Relaxed surfaces of Y3AlSi5 (P-62m)

Miller indices refer to the conventional cell with roughly a = 7.1 Å, c = 4.0 Å. A slab's termination, or an adsorbate's site, needn't be the most stable one. Unless it was free, the lattice is the bulk crystal's, which may come from another functional.

A (10-10) slab (3 Al, 15 Si and 9 Y atoms), relaxed in PBEsol with the first 9 atoms held:
27
Lattice="3.881 0 0 0 7.1134 0 0 0 31.7276" pbc="T T F"
Si 1.94 1.167 13.81
Al 1.94 3.557 13.81
Y 0 6.01 13.81
Si 1.94 0 15.864
Y 0 2.33 15.935
Si 1.94 4.752 15.88
Y 0 5.887 17.846
Si 1.94 1.195 17.901
Si 1.94 3.557 17.917
Al 1.94 7.052 7.408
Si 1.94 4.555 7.706
Y 0 2.346 7.908
Si 1.94 1.047 9.659
Si 1.94 3.467 9.768
Y 0 5.823 9.775
Y 0 2.306 11.743
Si 1.94 4.749 11.742
Si 1.94 0.004 11.761
Al 1.94 0.003 19.949
Y 0 2.439 19.951
Si 1.94 4.732 19.951
Si 1.94 1.188 22.026
Si 1.94 3.602 22.006
Y 0 5.923 22.034
Y 0 2.403 23.84
Si 1.94 0.076 24.106
Si 1.94 4.727 24.08

A (10-10) slab (3 Al, 15 Si and 9 Y atoms), relaxed in PBEsol:
27
Lattice="3.881 0 0 0 7.1134 0 0 0 31.8706" pbc="T T F"
Si 1.94 1.145 7.678
Si 1.94 3.549 7.712
Y 0 5.857 7.912
Al 1.94 0.005 9.809
Y 0 2.391 9.841
Si 1.94 4.668 9.809
Si 1.94 1.183 11.887
Si 1.94 3.541 11.86
Y 0 5.891 11.928
Y 0 2.38 13.844
Si 1.94 0.036 13.92
Si 1.94 4.793 13.863
Si 1.94 1.244 15.935
Al 1.94 3.621 15.935
Y 0 6.062 15.935
Si 1.94 0.036 17.951
Y 0 2.38 18.026
Si 1.94 4.793 18.007
Y 0 5.891 19.943
Si 1.94 1.183 19.984
Si 1.94 3.541 20.01
Y 0 2.391 22.029
Al 1.94 0.005 22.062
Si 1.94 4.668 22.061
Y 0 5.857 23.959
Si 1.94 1.145 24.192
Si 1.94 3.549 24.158

A (11-21) slab (4 Al, 20 Si and 12 Y atoms), relaxed in PBEsol with the first 18 atoms held:
36
Lattice="8.1032 0 0 -1.2635 8.0041 0 0 0 24.0473" pbc="T T F"
Si 3.027 0.357 10.272
Si -0.12 3.046 10.272
Si 4.861 5.689 10.293
Y 5.949 0.75 10.746
Y 2.936 3.435 10.655
Y -0.187 5.993 10.746
Al 0.929 1.088 11.153
Si 5.91 3.756 11.153
Si 2.788 6.424 11.153
Si 4.886 2.532 12.894
Si 1.739 5.221 12.894
Si 6.72 7.864 12.915
Y 4.794 5.611 13.277
Y 2.936 0.165 13.369
Y -0.295 2.925 13.369
Si 5.91 0.595 13.775
Al 2.788 3.263 13.775
Si -0.334 5.931 13.775
Si 6.083 0.891 7.622
Si 2.994 3.504 7.594
Si -0.069 6.147 7.622
Y 0.965 1.129 8.181
Si 3.904 1.423 8.292
Y 5.92 3.731 8.26
Si 0.797 4.078 8.292
Y 2.762 6.429 8.26
Al 5.79 6.775 8.28
Si 6.836 4.867 15.729
Si 3.741 7.511 15.729
Si 1.863 2.18 15.756
Y 4.909 2.454 15.825
Y 1.659 5.231 15.825
Y 6.741 7.888 15.794
Si 2.823 0.133 16.463
Si -0.309 2.809 16.463
Al 4.589 5.37 16.61

A (21-31) slab (6 Al, 30 Si and 18 Y atoms), relaxed in PBEsol with the first 20 atoms held:
54
Lattice="8.1032 0 0 0.5953 10.5116 0 0 0 27.285" pbc="T T F"
Si 6.745 5.974 11.643
Si 1.525 9.485 11.649
Y 1.564 6.473 12.004
Si 1.739 3.392 12.33
Al 4.647 6.901 12.314
Y 4.794 3.8 12.693
Si 4.861 0.827 12.969
Si 7.769 4.318 12.98
Y 7.917 1.3 13.243
Si 2.788 1.734 13.645
Si 0.5 8.734 13.64
Y 3.422 9.234 14.001
Si 3.598 6.152 14.326
Al 6.506 9.662 14.311
Y 6.653 6.56 14.69
Si 6.72 3.587 14.966
Si 1.525 7.078 14.976
Y 1.672 4.06 15.24
Si 1.764 0.983 15.637
Si 4.647 4.494 15.642
Si 3.096 0.39 7.737
Y 5.922 0.7 8.253
Al 0.967 1.582 8.254
Si 6.722 8.324 8.259
Si 4.524 9.044 8.829
Y 1.545 8.783 8.853
Si 1.724 5.9 8.974
Si 7.622 6.505 9.446
Y 4.666 6.169 9.45
Si 4.908 3.142 9.55
Al 2.566 3.82 9.926
Y 7.728 3.618 10.136
Si 7.997 0.629 10.311
Y 2.923 0.966 10.748
Si 5.865 1.509 10.983
Si 3.599 8.567 10.989
Y 6.641 8.998 11.294
Y 4.72 1.508 15.936
Al 7.758 1.897 16.29
Si 5.522 8.882 16.338
Y 8.554 9.355 16.622
Si 3.429 9.855 16.927
Si 0.583 6.421 17.084
Y 3.557 6.892 17.201
Si 3.705 3.921 17.774
Y 6.637 4.31 17.793
Si 6.555 7.299 17.813
Si 6.895 1.382 18.512
Y 1.803 1.629 18.469
Al 1.461 4.64 18.536
Si 4.701 2.147 19.01
Si 2.478 9.194 18.989
Y 5.473 9.765 19.044
Si 8.375 9.99 19.581

A (20-21) slab (10 Al, 50 Si and 30 Y atoms), relaxed in PBEsol with the first 34 atoms held:
90
Lattice="10.5284 0 0 -4.8061 13.3904 0 0 0 27.3633" pbc="T T F"
Si -0.184 1.204 11.684
Si -0.972 3.43 11.671
Si -2.587 7.899 11.684
Si -3.375 10.125 11.671
Y 7.38 1.345 12.017
Y 4.977 8.041 12.017
Al 4.292 1.54 12.475
Si 2.696 5.986 12.475
Al 1.889 8.236 12.475
Si 0.293 12.681 12.475
Y -0.371 6.121 12.933
Y -2.774 12.816 12.933
Si 7.96 4.127 13.267
Si 7.153 6.346 13.28
Si 5.557 10.822 13.267
Si 4.75 13.041 13.28
Y 4.893 4.363 13.682
Y 2.49 11.058 13.682
Si 2.677 2.23 14.096
Si 1.889 4.457 14.084
Si 0.274 8.926 14.096
Si -0.514 11.152 14.084
Y -0.287 2.372 14.43
Y -2.69 9.068 14.43
Si 7.96 0.318 14.888
Al 7.153 2.567 14.888
Si 5.557 7.013 14.888
Al 4.75 9.263 14.888
Y 4.893 0.453 15.346
Y 2.49 7.148 15.346
Si 1.889 0.678 15.692
Si 0.293 5.154 15.679
Si -0.514 7.373 15.692
Si -2.11 11.849 15.679
Si 7.401 3.853 7.678
Al 7.064 6.287 7.792
Y 4.348 4.112 8.276
Y 1.818 10.77 8.323
Si 2.249 2.149 8.431
Si 1.381 4.302 8.415
Si -0.196 8.83 8.436
Si -1.036 10.995 8.435
Y 9.555 2.321 8.99
Y 7.154 8.978 9.019
Si 7.478 0.071 9.12
Si 6.501 2.304 9.147
Si 4.951 6.866 9.08
Si 4.157 9.185 9.081
Y 4.41 0.27 9.721
Y 1.989 7.01 9.681
Al -1.265 7.082 9.71
Al 1.272 0.489 9.846
Si -0.201 4.924 10.041
Si -2.677 11.623 9.988
Y 7.233 5.035 10.599
Y 4.837 11.809 10.573
Si 5.075 3.12 10.884
Si 4.274 5.378 10.87
Si 2.703 9.801 10.866
Si 1.883 12.048 10.875
Y 2.035 3.309 11.307
Y -0.389 9.984 11.302
Y 7.784 5.363 16.056
Y 5.381 12.062 16.065
Si 5.539 3.288 16.473
Si 4.72 5.535 16.492
Si 3.129 9.951 16.502
Si 2.334 12.214 16.49
Y 2.649 3.395 16.766
Y 0.21 10.142 16.793
Si 0.352 1.357 17.311
Si -2.014 8.064 17.389
Al -2.767 10.356 17.5
Y 7.892 1.53 17.653
Al -0.238 3.687 17.657
Y 5.427 8.232 17.671
Si 4.964 1.755 18.213
Si 0.836 12.809 18.245
Si 3.246 6.246 18.291
Y 0.206 6.483 18.344
Si 2.394 8.547 18.288
Y -2.2 13.209 18.368
Si 8.333 4.337 18.929
Si 7.603 6.534 18.92
Si 5.994 11.044 18.941
Y 3.203 11.276 19.042
Si 5.292 13.266 18.956
Y 5.467 4.506 19.087
Al 1.974 4.459 19.576
Si 3.27 2.369 19.672
